Relaxed structures from a DFT study of these cases:
- bulk wurtzite AlN; stress-free
- bulk fcc Rh; stress-free
- a shorted capacitor of wurtzite AlN (0001) between Rh(001) electrodes; 8 cation planes thick, fcc Rh strained to fit the film, abrupt single-domain model

They can include metastable forms, forms that only their symmetry keeps from distorting, and reference structures, such as a clean host or a free molecule. Many lattices were held, and may come from another functional. Learned potentials proposed many of the starting structures, and made any amorphous part.

A periodic stack of film and electrode (40 Al, 40 N and 30 Rh atoms), relaxed in r2SCAN+rVV10 with its third lattice vector free:
110
Lattice="0 5.3705 0 -7.7517 2.6853 0 -3.0616 1.4194 29.8906" pbc="T T T"
Al -1.544 2.693 0.015
Al -6.198 5.373 0.007
Al -3.101 5.379 0.013
N -7.743 2.718 1.895
N -4.651 2.718 1.894
N -1.546 2.709 1.917
N -6.197 5.385 1.912
N -3.096 5.394 1.916
Al -1.545 0.92 2.494
Al -6.197 3.605 2.501
Al -3.097 3.605 2.494
Al -7.745 6.292 2.487
Al -4.648 6.292 2.486
N -1.544 0.92 4.391
N -6.197 3.605 4.394
N -3.099 3.605 4.39
N -7.747 6.295 4.386
N -4.647 6.294 4.385
Al -4.647 2.71 4.98
Al -1.545 2.712 4.973
Al -6.197 5.398 4.974
Al -3.098 5.397 4.974
Al -7.747 8.081 4.981
N -4.647 2.709 6.874
N -1.546 2.71 6.87
N -6.198 5.395 6.871
N -3.098 5.395 6.871
N -7.749 8.08 6.875
Al -1.548 0.921 7.458
Al -6.198 3.605 7.458
Al -3.096 3.605 7.458
Al -7.748 6.289 7.459
Al -4.649 6.289 7.46
N -1.548 0.919 9.353
N -6.198 3.605 9.354
N -3.097 3.603 9.354
N -7.749 6.288 9.355
N -4.649 6.289 9.355
Al -4.648 2.709 9.939
Al -1.547 2.708 9.943
Al -6.198 5.394 9.941
Al -3.098 5.394 9.938
Al -7.748 8.079 9.935
N -4.65 2.707 11.836
N -1.548 2.707 11.841
N -6.199 5.392 11.837
N -3.098 5.392 11.832
N -7.75 8.077 11.829
Al -1.547 0.912 12.42
Al -6.203 3.6 12.42
Al -3.101 3.604 12.42
Al -7.748 6.291 12.421
Al -4.646 6.286 12.419
N -1.548 0.908 14.316
N -6.206 3.597 14.315
N -3.103 3.605 14.316
N -7.747 6.291 14.317
N -4.642 6.283 14.316
Al -4.655 2.704 14.897
Al -1.549 2.702 14.884
Al -6.195 5.388 14.894
Al -3.095 5.392 14.917
Al -7.753 8.078 14.92
N -4.654 2.71 16.79
N -9.301 5.393 16.764
N -6.195 5.394 16.784
N -3.094 5.398 16.831
N -7.753 8.083 16.837
Al -3.098 3.579 17.408
Al -7.751 6.261 17.405
Al -4.652 6.296 17.445
Al -9.3 3.638 17.483
Al -6.196 3.614 17.456
Rh -2.808 5.089 19.639
Rh -7.966 7.773 19.635
Rh -5.378 2.397 19.683
Rh -2.798 2.394 19.713
Rh -7.972 5.078 19.713
Rh -5.393 5.083 19.685
Rh -9.264 6.455 21.539
Rh -9.26 3.72 21.579
Rh -6.678 3.735 21.579
Rh -4.1 3.756 21.559
Rh -6.674 6.446 21.556
Rh -4.092 6.419 21.576
Rh -5.379 2.406 23.519
Rh -2.797 2.409 23.483
Rh -7.974 5.098 23.481
Rh -5.393 5.095 23.518
Rh -2.804 5.093 23.536
Rh -7.968 7.779 23.537
Rh -9.263 6.437 25.431
Rh -9.263 3.748 25.457
Rh -6.675 3.75 25.46
Rh -4.086 3.743 25.45
Rh -6.687 6.434 25.452
Rh -4.098 6.429 25.463
Rh -10.539 5.098 27.331
Rh -7.988 5.096 27.329
Rh -5.353 2.399 27.351
Rh -5.424 5.085 27.351
Rh -2.82 5.084 27.361
Rh -7.953 7.767 27.36
N -9.26 5.025 29.255
N -4.626 2.333 29.354
N -6.142 5.018 29.356
N -3.048 5.008 29.41
N -7.72 7.695 29.41
Al -10.811 4.115 29.881
Al -7.708 4.115 29.881
